Relaxed surfaces of Cr2GeC (Pmmn)

Miller indices refer to the conventional cell with roughly a = 3.0 Å, b = 4.0 Å, c = 7.7 Å. A slab's termination, or an adsorbate's site, needn't be the most stable one. Unless it was free, the lattice is the bulk crystal's, which may come from another functional.

A (001) slab (4 C, 8 Cr and 4 Ge atoms), relaxed in r2SCAN:
16
Lattice="2.9831 0 0 0 3.8603 0 0 0 29.3538" pbc="T T F"
Ge 0.746 0.965 7.265
Cr 2.237 2.895 8.313
C 0.746 2.895 9.719
Cr 0.746 0.965 10.019
Cr 2.237 2.895 11.021
C 2.237 0.965 11.349
Cr 0.746 0.965 12.743
Ge 2.237 2.895 13.897
Ge 0.746 0.965 15.457
Cr 2.237 2.895 16.611
C 0.746 2.895 18.005
Cr 0.746 0.965 18.333
Cr 2.237 2.895 19.335
C 2.237 0.965 19.635
Cr 0.746 0.965 21.041
Ge 2.237 2.895 22.089
